Relaxed point defects in Sr2CuMg2P3 (P63/mmc)

Each is one defect in a periodic cell, named by the atoms that it adds and removes. Nearby atoms may have rearranged, and its site needn't be the most stable one. Unless it was free, the lattice is the bulk crystal's, which may come from another functional.

One P vacancy (Cu14Mg28P41Sr28, charge +3), loosely relaxed in r2SCAN+rVV10:
111
Lattice="8.4218 7.2935 0 10.5272 -3.6467 0 2.1054 3.6467 -22.8905" pbc="T T T"
Mg 10.528 1.214 -21.922
Mg 4.213 4.868 -21.92
Mg 8.425 4.865 -21.913
Mg 12.643 4.865 -21.928
Mg 16.844 4.87 -21.929
Mg 10.534 8.51 -21.92
Mg 14.739 8.504 -21.927
P 8.419 2.428 -21.168
P 12.63 2.435 -21.174
P 6.318 6.087 -21.168
P 10.536 6.077 -21.166
P 14.741 6.079 -21.186
P 18.95 6.076 -21.175
P 12.638 9.728 -21.175
Sr 12.631 -0.002 -19.245
Sr 6.311 3.646 -19.243
Sr 10.524 3.646 -19.243
Sr 14.734 3.649 -19.245
Sr 8.422 7.293 -19.243
Sr 12.634 7.294 -19.244
Sr 16.836 7.291 -19.244
P 6.312 1.219 -17.166
P 10.524 1.219 -17.17
Cu 4.202 2.43 -17.168
Cu 8.415 2.431 -17.167
Cu 12.626 2.431 -17.17
P 4.207 4.867 -17.171
P 8.418 4.866 -17.167
P 12.629 4.865 -17.166
P 16.84 4.865 -17.167
Cu 6.308 6.076 -17.169
Cu 10.52 6.076 -17.169
Cu 14.728 6.074 -17.165
Cu 18.943 6.076 -17.168
P 10.524 8.513 -17.167
Sr 8.42 -0.003 -15.093
Sr 12.631 0.005 -15.092
Sr 6.312 3.647 -15.094
Sr 10.529 3.644 -15.092
Sr 14.734 3.64 -15.092
Sr 8.416 7.292 -15.092
Sr 12.628 7.294 -15.093
P 4.213 2.438 -13.167
P 8.43 2.431 -13.168
P 6.316 6.074 -13.16
P 10.533 6.08 -13.16
P 14.735 6.074 -13.168
P 18.949 6.082 -13.161
P 12.635 2.433 -13.149
Mg 6.321 1.217 -12.42
Mg 10.538 1.218 -12.407
Mg 14.738 1.221 -12.408
Mg 8.429 4.864 -12.413
Mg 12.634 4.858 -12.405
Mg 16.846 4.861 -12.415
Mg 10.53 8.514 -12.414
Mg 10.521 -1.211 -10.559
Mg 4.206 2.445 -10.572
Mg 8.433 2.428 -10.573
Mg 6.315 6.072 -10.558
Mg 10.533 6.081 -10.558
Mg 14.73 6.071 -10.572
Mg 12.632 2.431 -10.535
P 2.102 1.227 -9.757
P 6.317 1.218 -9.783
P 8.436 4.861 -9.758
P 16.838 4.855 -9.758
P 10.533 1.219 -9.722
P 14.734 1.22 -9.717
P 12.636 4.857 -9.719
Sr 8.388 -0.017 -7.919
Sr 12.63 -0.037 -7.853
Sr 6.366 3.627 -7.926
Sr 10.501 3.673 -7.86
Sr 8.428 7.288 -7.868
Sr 12.643 7.34 -7.929
Sr 14.781 3.67 -7.845
P 10.55 -1.25 -5.724
Cu 10.139 0.992 -5.721
Cu 15.153 0.99 -5.723
Cu 2.131 1.194 -5.721
Cu 6.318 1.192 -5.724
P 4.201 2.398 -5.724
P 8.389 2.456 -5.722
P 16.872 2.484 -5.723
Cu 8.42 4.852 -5.723
Cu 16.889 4.883 -5.723
Cu 12.634 5.347 -5.723
P 10.491 6.085 -5.722
P 14.78 6.082 -5.724
Sr 12.63 -0.039 -3.593
Sr 10.501 3.675 -3.584
Sr 14.783 3.671 -3.598
Sr 8.427 7.291 -3.576
Sr 4.222 0.047 -3.515
Sr 8.389 -0.021 -3.525
Sr 6.364 3.627 -3.519
P 8.417 -2.44 -1.687
P 2.101 1.226 -1.687
P 6.318 1.218 -1.66
P 10.533 1.221 -1.723
P 14.734 1.219 -1.729
P 8.435 4.861 -1.686
P 12.634 4.857 -1.724
Mg 6.309 -1.223 -0.873
Mg 10.519 -1.211 -0.885
Mg 4.205 2.444 -0.872
Mg 8.433 2.428 -0.869
Mg 12.633 2.431 -0.909
Mg 16.841 2.426 -0.887
Mg 10.532 6.081 -0.885

One P vacancy (Cu14Mg28P41Sr28, charge +1), relaxed in r2SCAN+rVV10:
111
Lattice="8.4218 7.2935 0 10.5272 -3.6467 0 2.1054 3.6467 -22.8905" pbc="T T T"
Mg 10.576 1.244 -21.994
Mg 12.629 4.807 -21.988
Mg 4.168 4.896 -21.991
Mg 8.404 4.853 -21.964
Mg 16.852 4.886 -21.966
Mg 10.54 8.495 -21.966
Mg 14.729 8.508 -21.959
P 8.454 2.416 -21.18
P 10.539 6.037 -21.181
P 14.713 6.046 -21.177
P 6.284 6.101 -21.176
P 18.981 6.109 -21.183
P 12.611 9.754 -21.178
Sr 12.634 -0.068 -19.174
Sr 6.302 3.646 -19.237
Sr 10.469 3.669 -19.171
Sr 14.795 3.682 -19.176
Sr 8.42 7.294 -19.233
Sr 12.629 7.284 -19.237
Sr 16.845 7.296 -19.238
P 6.316 1.214 -17.168
P 10.535 1.215 -17.188
Cu 4.201 2.431 -17.155
Cu 8.39 2.433 -17.153
Cu 12.616 2.438 -17.2
P 4.208 4.864 -17.191
P 8.419 4.861 -17.167
P 12.632 4.852 -17.189
P 16.849 4.862 -17.162
Cu 6.305 6.078 -17.154
Cu 10.506 6.095 -17.152
Cu 14.716 6.096 -17.154
Cu 18.921 6.079 -17.151
P 10.527 8.502 -17.162
Sr 8.416 0.001 -15.074
Sr 12.629 0.004 -15.072
Sr 6.306 3.644 -15.075
Sr 10.524 3.64 -15.072
Sr 14.733 3.641 -15.072
Sr 8.413 7.292 -15.07
Sr 12.63 7.294 -15.075
P 4.21 2.43 -13.158
P 8.421 2.433 -13.158
P 12.632 2.431 -13.155
P 6.315 6.077 -13.158
P 10.529 6.076 -13.16
P 14.738 6.077 -13.157
P 18.95 6.079 -13.159
Mg 6.318 1.216 -12.372
Mg 10.528 1.216 -12.371
Mg 14.74 1.215 -12.372
Mg 8.424 4.864 -12.371
Mg 12.635 4.863 -12.37
Mg 16.846 4.863 -12.372
Mg 10.529 8.509 -12.372
Mg 10.524 -1.216 -10.515
Mg 4.208 2.43 -10.513
Mg 8.419 2.431 -10.513
Mg 12.63 2.431 -10.511
Mg 6.314 6.079 -10.513
Mg 10.524 6.078 -10.514
Mg 14.735 6.079 -10.513
P 2.104 1.216 -9.74
P 6.316 1.217 -9.741
P 10.526 1.214 -9.741
P 14.738 1.215 -9.742
P 8.421 4.863 -9.741
P 12.632 4.863 -9.74
P 16.842 4.864 -9.739
Sr 8.425 0.004 -7.796
Sr 12.64 0.006 -7.797
Sr 6.318 3.649 -7.798
Sr 10.533 3.647 -7.798
Sr 14.742 3.646 -7.797
Sr 8.425 7.292 -7.797
Sr 12.64 7.296 -7.798
P 10.526 -1.212 -5.718
Cu 2.126 1.21 -5.728
Cu 6.335 1.214 -5.732
Cu 10.548 1.212 -5.728
Cu 14.759 1.209 -5.732
P 4.21 2.434 -5.723
P 8.421 2.435 -5.724
P 12.631 2.436 -5.724
P 16.841 2.432 -5.722
Cu 8.441 4.853 -5.734
Cu 12.651 4.855 -5.732
Cu 16.863 4.854 -5.727
P 10.527 6.08 -5.724
P 14.735 6.081 -5.723
Sr 4.22 -0.002 -3.671
Sr 8.41 0.009 -3.686
Sr 12.649 0.014 -3.684
Sr 6.319 3.648 -3.669
Sr 14.734 3.647 -3.672
Sr 10.533 3.653 -3.673
Sr 8.426 7.28 -3.685
P 8.428 -2.426 -1.711
P 2.099 1.221 -1.704
P 6.305 1.214 -1.7
P 10.523 1.209 -1.705
P 14.741 1.226 -1.703
P 8.425 4.854 -1.703
P 12.627 4.862 -1.694
Mg 10.523 -1.215 -1.042
Mg 6.31 -1.218 -0.936
Mg 4.207 2.445 -0.937
Mg 8.409 2.422 -0.939
Mg 12.627 2.429 -0.937
Mg 16.852 2.431 -0.941
Mg 10.52 6.078 -0.936

One Sr vacancy (Cu14Mg28P42Sr27, charge -2), relaxed in r2SCAN+rVV10:
111
Lattice="8.4218 7.2935 0 10.5272 -3.6467 0 2.1054 3.6467 -22.8905" pbc="T T T"
Mg 16.823 4.837 -21.955
Mg 12.622 4.886 -21.955
Mg 14.77 8.506 -21.954
Mg 10.607 1.171 -21.876
Mg 4.135 4.814 -21.878
Mg 8.422 4.863 -21.928
Mg 10.525 8.599 -21.877
P 8.452 2.428 -21.182
P 12.633 2.487 -21.224
P 18.894 6.044 -21.227
P 6.294 6.052 -21.183
P 10.516 6.107 -21.181
P 14.735 6.079 -21.19
P 12.685 9.692 -21.226
Sr 6.243 3.633 -19.238
Sr 10.565 3.591 -19.237
Sr 14.691 3.583 -19.244
Sr 16.908 7.284 -19.245
Sr 8.434 7.353 -19.238
Sr 12.596 7.359 -19.244
P 6.31 1.212 -17.191
Cu 8.402 2.432 -17.172
Cu 12.618 2.352 -17.204
Cu 4.117 2.476 -17.207
P 8.419 4.857 -17.182
P 12.635 4.856 -17.186
P 16.846 4.862 -17.185
Cu 6.296 6.091 -17.17
Cu 10.503 6.082 -17.172
Cu 14.716 6.082 -17.211
Cu 18.991 6.123 -17.201
P 10.506 1.229 -17.09
P 4.233 4.87 -17.099
P 10.517 8.48 -17.095
Sr 12.629 -0.002 -15.169
Sr 8.426 -0.009 -15.143
Sr 6.296 3.637 -15.142
Sr 10.539 3.636 -15.14
Sr 14.721 3.636 -15.143
Sr 8.415 7.305 -15.135
Sr 12.628 7.306 -15.145
P 4.212 2.428 -13.139
P 8.42 2.432 -13.144
P 12.633 2.43 -13.136
P 6.317 6.077 -13.143
P 10.528 6.076 -13.143
P 14.738 6.075 -13.147
P 18.947 6.077 -13.139
Mg 6.32 1.214 -12.393
Mg 10.529 1.214 -12.397
Mg 14.74 1.213 -12.396
Mg 8.425 4.862 -12.394
Mg 12.634 4.862 -12.391
Mg 16.845 4.861 -12.391
Mg 10.529 8.51 -12.396
Mg 10.523 -1.217 -10.525
Mg 4.208 2.429 -10.524
Mg 8.419 2.43 -10.526
Mg 12.63 2.43 -10.523
Mg 6.314 6.077 -10.524
Mg 10.523 6.078 -10.526
Mg 14.734 6.077 -10.524
P 2.104 1.215 -9.731
P 6.316 1.215 -9.733
P 10.526 1.214 -9.732
P 14.738 1.215 -9.732
P 8.421 4.862 -9.732
P 12.631 4.863 -9.732
P 16.841 4.862 -9.73
Sr 8.423 0.004 -7.79
Sr 12.638 0.004 -7.792
Sr 6.319 3.649 -7.792
Sr 10.53 3.647 -7.791
Sr 14.742 3.646 -7.79
Sr 8.424 7.29 -7.79
Sr 12.639 7.296 -7.79
P 10.522 -1.212 -5.733
Cu 2.123 1.208 -5.719
Cu 6.336 1.211 -5.72
Cu 10.544 1.212 -5.72
Cu 14.756 1.205 -5.72
P 4.208 2.433 -5.729
P 8.418 2.434 -5.731
P 12.63 2.434 -5.734
P 16.842 2.43 -5.732
Cu 8.44 4.854 -5.722
Cu 12.653 4.854 -5.721
Cu 16.864 4.854 -5.721
P 10.526 6.082 -5.734
P 14.737 6.082 -5.731
Sr 4.222 0.002 -3.631
Sr 8.418 0.003 -3.632
Sr 12.624 -0.002 -3.639
Sr 6.322 3.643 -3.63
Sr 14.753 3.643 -3.639
Sr 10.531 3.661 -3.641
Sr 8.425 7.29 -3.626
P 8.434 -2.44 -1.722
P 2.09 1.206 -1.722
P 6.313 1.217 -1.702
P 10.51 1.244 -1.739
P 14.718 1.189 -1.739
P 8.42 4.875 -1.72
P 12.662 4.859 -1.737
Mg 6.354 -1.226 -0.904
Mg 10.523 -1.188 -0.903
Mg 4.177 2.401 -0.903
Mg 12.628 2.429 -0.93
Mg 16.814 2.414 -0.905
Mg 8.405 2.469 -0.903
Mg 10.549 6.061 -0.904

One Mg vacancy (Cu14Mg27P42Sr28, charge -2), relaxed in r2SCAN+rVV10:
111
Lattice="8.4218 7.2935 0 10.5272 -3.6467 0 2.1054 3.6467 -22.8905" pbc="T T T"
Mg 12.812 4.967 -22.1
Mg 16.669 4.968 -22.097
Mg 14.741 8.306 -22.095
Mg 10.527 1.21 -21.987
Mg 4.208 4.868 -21.987
Mg 8.422 4.863 -21.986
Mg 10.537 8.512 -21.985
P 8.408 2.413 -21.205
P 12.638 2.454 -21.204
P 6.308 6.1 -21.204
P 10.55 6.073 -21.205
P 18.926 6.071 -21.202
P 12.65 9.71 -21.202
P 14.737 6.079 -20.927
Sr 12.628 -0.002 -19.296
Sr 6.309 3.621 -19.311
Sr 14.733 3.628 -19.26
Sr 10.539 3.658 -19.311
Sr 8.395 7.303 -19.312
Sr 12.61 7.305 -19.26
Sr 16.85 7.302 -19.258
P 10.532 1.215 -17.167
Cu 4.187 2.443 -17.178
Cu 8.405 2.449 -17.185
Cu 12.606 2.438 -17.179
P 4.21 4.854 -17.166
P 8.42 4.86 -17.18
Cu 6.301 6.076 -17.185
Cu 10.495 6.083 -17.185
Cu 14.716 6.084 -17.2
Cu 18.935 6.082 -17.179
P 10.523 8.508 -17.163
P 6.317 1.225 -17.14
P 12.622 4.855 -17.143
P 16.856 4.851 -17.143
Sr 8.412 -0.002 -15.12
Sr 12.63 0.001 -15.114
Sr 6.308 3.646 -15.116
Sr 10.52 3.644 -15.116
Sr 14.736 3.646 -15.12
Sr 8.416 7.29 -15.116
Sr 12.634 7.291 -15.121
P 10.528 6.078 -13.151
P 18.949 6.078 -13.151
P 4.211 2.431 -13.149
P 8.421 2.433 -13.149
P 12.631 2.431 -13.149
P 6.318 6.077 -13.149
P 14.738 6.077 -13.147
Mg 6.319 1.216 -12.373
Mg 10.528 1.216 -12.374
Mg 14.74 1.217 -12.376
Mg 8.425 4.864 -12.371
Mg 12.634 4.863 -12.373
Mg 16.846 4.862 -12.373
Mg 10.53 8.51 -12.374
Mg 10.523 -1.217 -10.504
Mg 4.208 2.432 -10.502
Mg 8.419 2.43 -10.502
Mg 12.629 2.431 -10.502
Mg 6.314 6.078 -10.502
Mg 10.523 6.079 -10.504
Mg 14.734 6.079 -10.502
P 2.103 1.217 -9.736
P 6.315 1.217 -9.736
P 10.527 1.215 -9.738
P 14.737 1.217 -9.739
P 8.422 4.863 -9.736
P 12.63 4.864 -9.737
P 16.841 4.863 -9.736
Sr 8.425 0.003 -7.755
Sr 12.638 0.007 -7.752
Sr 10.533 3.647 -7.753
Sr 14.741 3.646 -7.753
Sr 6.318 3.653 -7.754
Sr 8.423 7.292 -7.752
Sr 12.635 7.297 -7.755
P 10.527 -1.21 -5.723
Cu 2.121 1.226 -5.693
Cu 6.337 1.212 -5.71
Cu 10.549 1.211 -5.698
Cu 14.756 1.211 -5.697
P 4.204 2.442 -5.729
P 8.428 2.435 -5.731
P 12.631 2.433 -5.74
P 16.841 2.436 -5.721
Cu 8.458 4.848 -5.691
Cu 16.852 4.847 -5.692
Cu 12.651 4.851 -5.699
P 10.527 6.08 -5.722
P 14.733 6.076 -5.73
Sr 4.213 0.015 -3.62
Sr 8.414 -0.01 -3.62
Sr 6.337 3.645 -3.619
Sr 8.428 7.294 -3.62
Sr 12.635 0.088 -3.525
Sr 10.606 3.608 -3.528
Sr 14.673 3.604 -3.53
P 10.453 1.178 -1.758
P 14.806 1.176 -1.758
P 12.635 4.934 -1.756
P 8.405 -2.46 -1.713
P 2.086 1.243 -1.711
P 6.312 1.216 -1.717
P 8.456 4.866 -1.713
Mg 6.281 -1.212 -0.951
Mg 8.429 2.4 -0.951
Mg 10.48 -1.186 -0.95
Mg 16.839 2.381 -0.95
Mg 4.228 2.458 -0.95
Mg 10.574 6.098 -0.949

One Cu vacancy (Cu13Mg28P42Sr28, charge -1), relaxed in r2SCAN+rVV10:
111
Lattice="8.4218 7.2935 0 10.5272 -3.6467 0 2.1054 3.6467 -22.8905" pbc="T T T"
Mg 10.533 1.215 -21.934
Mg 4.214 4.869 -21.934
Mg 8.43 4.86 -21.931
Mg 12.632 4.86 -21.936
Mg 16.841 4.862 -21.931
Mg 10.532 8.517 -21.93
Mg 14.74 8.511 -21.937
P 8.434 2.43 -21.179
P 12.634 2.431 -21.169
P 6.314 6.081 -21.175
P 10.529 6.074 -21.175
P 14.73 6.071 -21.179
P 18.954 6.083 -21.175
P 12.63 9.739 -21.18
Sr 6.331 3.634 -19.224
Sr 8.42 7.295 -19.222
Sr 12.626 7.324 -19.227
Sr 16.816 7.278 -19.224
Sr 12.627 0.066 -19.128
Sr 10.587 3.611 -19.13
Sr 14.677 3.611 -19.13
P 10.396 1.146 -17.17
P 6.314 1.219 -17.17
Cu 4.22 2.408 -17.17
Cu 8.378 2.432 -17.169
P 4.33 4.792 -17.172
P 16.83 4.824 -17.169
P 8.462 4.866 -17.167
P 12.634 5.002 -17.172
Cu 6.347 6.057 -17.171
Cu 10.518 6.132 -17.172
Cu 14.719 6.123 -17.17
Cu 18.876 6.061 -17.171
P 10.503 8.543 -17.167
Sr 12.627 0.075 -15.213
Sr 10.594 3.61 -15.211
Sr 14.673 3.607 -15.211
Sr 8.396 -0.014 -15.117
Sr 6.328 3.635 -15.117
Sr 8.417 7.295 -15.119
Sr 12.628 7.319 -15.115
P 4.208 2.442 -13.16
P 8.435 2.432 -13.161
P 12.632 2.43 -13.169
P 6.314 6.08 -13.166
P 10.529 6.076 -13.167
P 14.73 6.07 -13.16
P 18.953 6.082 -13.168
Mg 6.32 1.218 -12.402
Mg 10.532 1.214 -12.406
Mg 14.741 1.222 -12.408
Mg 8.431 4.861 -12.408
Mg 12.63 4.86 -12.406
Mg 16.841 4.861 -12.409
Mg 10.53 8.518 -12.408
Mg 10.523 -1.217 -10.542
Mg 4.207 2.436 -10.537
Mg 8.424 2.431 -10.538
Mg 12.63 2.43 -10.537
Mg 6.316 6.08 -10.539
Mg 10.523 6.081 -10.54
Mg 14.732 6.077 -10.537
P 2.104 1.218 -9.744
P 6.316 1.218 -9.747
P 10.53 1.214 -9.744
P 14.738 1.221 -9.746
P 8.422 4.862 -9.746
P 12.629 4.861 -9.745
P 16.842 4.865 -9.744
Sr 8.423 0.005 -7.804
Sr 12.644 0.006 -7.803
Sr 10.53 3.649 -7.804
Sr 14.745 3.648 -7.803
Sr 6.319 3.651 -7.805
Sr 8.426 7.29 -7.805
Sr 12.64 7.297 -7.805
P 10.527 -1.212 -5.726
Cu 2.126 1.21 -5.724
Cu 6.337 1.212 -5.724
Cu 10.548 1.211 -5.724
Cu 14.759 1.209 -5.724
P 4.21 2.436 -5.725
P 8.421 2.435 -5.726
P 12.632 2.435 -5.724
P 16.843 2.434 -5.724
Cu 8.443 4.854 -5.726
Cu 12.652 4.855 -5.725
Cu 16.865 4.855 -5.725
P 10.527 6.082 -5.725
P 14.737 6.082 -5.725
Sr 4.218 0.003 -3.643
Sr 8.421 0.003 -3.646
Sr 12.641 0.005 -3.646
Sr 6.322 3.65 -3.644
Sr 10.53 3.65 -3.643
Sr 14.746 3.649 -3.644
Sr 8.426 7.291 -3.645
P 8.425 -2.431 -1.706
P 2.104 1.22 -1.706
P 6.316 1.216 -1.703
P 10.525 1.213 -1.706
P 14.737 1.216 -1.704
P 8.423 4.863 -1.703
P 12.632 4.862 -1.701
Mg 6.318 -1.216 -0.912
Mg 10.525 -1.216 -0.913
Mg 4.21 2.432 -0.91
Mg 8.418 2.432 -0.91
Mg 12.628 2.428 -0.912
Mg 16.841 2.43 -0.91
Mg 10.524 6.082 -0.911

One interstitial Sr atom (Cu14Mg28P42Sr29, charge +2), loosely relaxed in r2SCAN+rVV10:
113
Lattice="8.4218 7.2935 0 10.5272 -3.6467 0 2.1054 3.6467 -22.8905" pbc="T T T"
Mg 8.424 4.865 -21.951
Mg 10.317 1.349 -21.863
Mg 12.653 4.9 -21.942
Mg 16.805 4.861 -21.94
Mg 4.434 4.98 -21.863
Mg 10.524 8.261 -21.86
Mg 14.763 8.474 -21.94
P 12.642 2.44 -21.229
P 14.738 6.076 -21.178
P 18.937 6.086 -21.227
P 12.632 9.716 -21.226
P 8.324 2.48 -21.134
P 10.534 5.969 -21.134
P 6.41 6.138 -21.132
Sr 14.739 3.667 -19.167
Sr 12.647 7.279 -19.165
Sr 16.817 7.285 -19.166
Sr 12.63 -0.002 -19.128
Sr 10.517 3.641 -19.149
Sr 6.311 3.653 -19.148
Sr 8.426 7.288 -19.148
P 10.526 1.21 -17.163
P 4.21 4.864 -17.164
P 12.634 4.858 -17.15
P 10.532 8.506 -17.162
P 6.315 1.213 -17.15
Cu 4.192 2.434 -17.132
Cu 8.398 2.437 -17.129
Cu 12.616 2.441 -17.133
P 8.423 4.861 -17.141
P 16.844 4.862 -17.149
Cu 6.296 6.09 -17.128
Cu 10.512 6.082 -17.128
Cu 14.716 6.082 -17.123
Cu 18.925 6.083 -17.131
Sr 8.414 0.001 -15.057
Sr 12.629 0 -15.057
Sr 6.308 3.646 -15.058
Sr 10.521 3.644 -15.058
Sr 14.735 3.642 -15.058
Sr 8.416 7.291 -15.057
Sr 12.627 7.294 -15.057
P 4.211 2.43 -13.154
P 8.421 2.432 -13.152
P 12.632 2.432 -13.153
P 6.316 6.078 -13.152
P 10.528 6.079 -13.153
P 14.738 6.077 -13.152
P 18.949 6.078 -13.155
Mg 6.319 1.216 -12.372
Mg 10.529 1.216 -12.372
Mg 14.74 1.216 -12.374
Mg 8.425 4.864 -12.372
Mg 12.635 4.863 -12.371
Mg 16.847 4.863 -12.372
Mg 10.529 8.51 -12.372
Mg 10.525 -1.216 -10.524
Mg 4.208 2.432 -10.523
Mg 8.42 2.431 -10.523
Mg 12.63 2.431 -10.523
Mg 6.315 6.079 -10.522
Mg 10.525 6.079 -10.523
Mg 14.736 6.079 -10.522
P 2.105 1.217 -9.741
P 6.316 1.217 -9.743
P 10.527 1.215 -9.743
P 14.739 1.217 -9.744
P 8.423 4.863 -9.742
P 12.632 4.863 -9.743
P 16.844 4.864 -9.74
Sr 8.426 0.006 -7.835
Sr 12.64 0.007 -7.835
Sr 10.534 3.649 -7.835
Sr 14.744 3.646 -7.835
Sr 6.32 3.651 -7.835
Sr 8.427 7.292 -7.836
Sr 12.641 7.295 -7.835
Cu 2.129 1.212 -5.763
Cu 6.338 1.214 -5.771
Cu 10.542 1.214 -5.765
Cu 14.759 1.205 -5.766
P 12.632 2.435 -5.753
Cu 8.439 4.853 -5.761
Cu 12.657 4.857 -5.765
Cu 16.861 4.86 -5.762
P 10.522 -1.21 -5.732
P 4.21 2.433 -5.745
P 8.421 2.437 -5.744
P 16.845 2.431 -5.729
P 10.529 6.086 -5.731
P 14.74 6.082 -5.745
Sr 8.426 7.295 -3.771
Sr 4.238 0.011 -3.73
Sr 8.406 0.02 -3.732
Sr 12.63 0.01 -3.748
Sr 6.315 3.626 -3.729
Sr 14.74 3.64 -3.747
Sr 10.538 3.653 -3.747
P 14.645 1.157 -1.761
P 10.52 1.326 -1.76
P 12.731 4.815 -1.759
P 8.424 -2.421 -1.669
P 2.116 1.209 -1.667
P 6.316 1.219 -1.715
P 8.412 4.856 -1.664
Mg 6.292 -1.179 -0.953
Mg 10.53 -0.965 -1.032
Mg 16.621 2.315 -1.03
Mg 4.249 2.433 -0.953
Mg 8.401 2.395 -0.951
Mg 10.738 5.947 -1.029
Mg 12.631 2.431 -0.943
Sr 0 0.001 -0.001

One interstitial Cu atom (Cu15Mg28P42Sr28, charge +1), relaxed in r2SCAN+rVV10:
113
Lattice="8.4218 7.2935 0 10.5272 -3.6467 0 2.1054 3.6467 -22.8905" pbc="T T T"
Mg 10.556 1.199 -21.908
Mg 4.182 4.849 -21.908
Mg 16.806 4.822 -21.911
Mg 8.423 4.865 -21.925
Mg 12.62 4.92 -21.91
Mg 10.532 8.541 -21.907
Mg 14.8 8.497 -21.91
P 8.455 2.435 -21.165
P 12.631 2.461 -21.155
P 6.299 6.054 -21.165
P 10.513 6.104 -21.166
P 14.74 6.081 -21.162
P 18.924 6.061 -21.156
P 12.66 9.711 -21.157
Sr 12.628 -0.002 -19.185
Sr 6.324 3.639 -19.197
Sr 14.728 3.648 -19.191
Sr 10.523 3.661 -19.196
Sr 8.411 7.284 -19.196
Sr 12.628 7.294 -19.192
Sr 16.838 7.293 -19.19
P 10.529 1.214 -17.155
P 4.212 4.859 -17.157
P 10.526 8.508 -17.154
P 6.319 1.213 -17.149
Cu 4.188 2.44 -17.147
Cu 8.405 2.44 -17.143
Cu 12.613 2.44 -17.146
P 8.423 4.861 -17.149
P 12.631 4.862 -17.147
P 16.842 4.859 -17.149
Cu 6.294 6.084 -17.143
Cu 10.505 6.087 -17.143
Cu 14.715 6.084 -17.141
Cu 18.929 6.083 -17.143
Sr 8.416 0.002 -15.081
Sr 12.628 0.002 -15.082
Sr 6.311 3.644 -15.082
Sr 10.522 3.647 -15.083
Sr 14.732 3.645 -15.082
Sr 8.416 7.29 -15.081
Sr 12.627 7.293 -15.082
P 4.211 2.432 -13.151
P 8.423 2.433 -13.148
P 12.631 2.432 -13.148
P 6.315 6.078 -13.149
P 10.528 6.078 -13.149
P 14.739 6.079 -13.15
P 18.95 6.077 -13.149
Mg 6.319 1.217 -12.379
Mg 10.528 1.216 -12.377
Mg 14.739 1.216 -12.378
Mg 8.424 4.865 -12.377
Mg 12.636 4.864 -12.377
Mg 16.846 4.863 -12.376
Mg 10.53 8.51 -12.376
Mg 10.525 -1.214 -10.522
Mg 4.208 2.431 -10.524
Mg 8.42 2.431 -10.522
Mg 12.631 2.43 -10.523
Mg 6.314 6.079 -10.522
Mg 10.526 6.079 -10.522
Mg 14.735 6.079 -10.524
P 2.107 1.218 -9.735
P 6.315 1.217 -9.74
P 10.528 1.217 -9.738
P 14.739 1.214 -9.739
P 8.422 4.861 -9.738
P 12.633 4.863 -9.739
P 16.842 4.866 -9.735
Sr 8.422 0.018 -7.818
Sr 12.639 0.013 -7.819
Sr 6.32 3.642 -7.817
Sr 10.538 3.644 -7.819
Sr 14.735 3.643 -7.82
Sr 8.429 7.29 -7.835
Sr 12.65 7.294 -7.818
P 10.521 -1.195 -5.755
Cu 2.151 1.22 -5.763
Cu 8.442 4.833 -5.761
Cu 16.84 4.87 -5.762
P 10.544 6.077 -5.752
Cu 6.338 1.213 -5.726
Cu 10.544 1.224 -5.738
Cu 14.749 1.2 -5.736
P 4.212 2.434 -5.712
P 8.422 2.436 -5.715
P 12.632 2.434 -5.718
P 16.829 2.422 -5.75
Cu 12.666 4.85 -5.738
P 14.738 6.082 -5.713
Sr 8.428 7.295 -3.898
Sr 4.228 -0.01 -3.666
Sr 8.429 0.019 -3.667
Sr 12.606 0.003 -3.674
Sr 6.311 3.643 -3.666
Sr 14.753 3.627 -3.673
Sr 10.544 3.67 -3.676
P 8.516 -2.484 -1.672
P 2.003 1.162 -1.672
P 6.313 1.217 -1.691
P 14.687 1.151 -1.708
P 10.496 1.297 -1.704
P 12.716 4.847 -1.704
P 8.426 4.973 -1.669
Cu 8.425 7.293 -1.053
Mg 6.374 -1.216 -0.891
Mg 10.517 -1.047 -0.875
Mg 16.7 2.346 -0.875
Mg 4.174 2.38 -0.887
Mg 12.631 2.43 -0.909
Mg 8.389 2.482 -0.889
Mg 10.673 5.994 -0.875
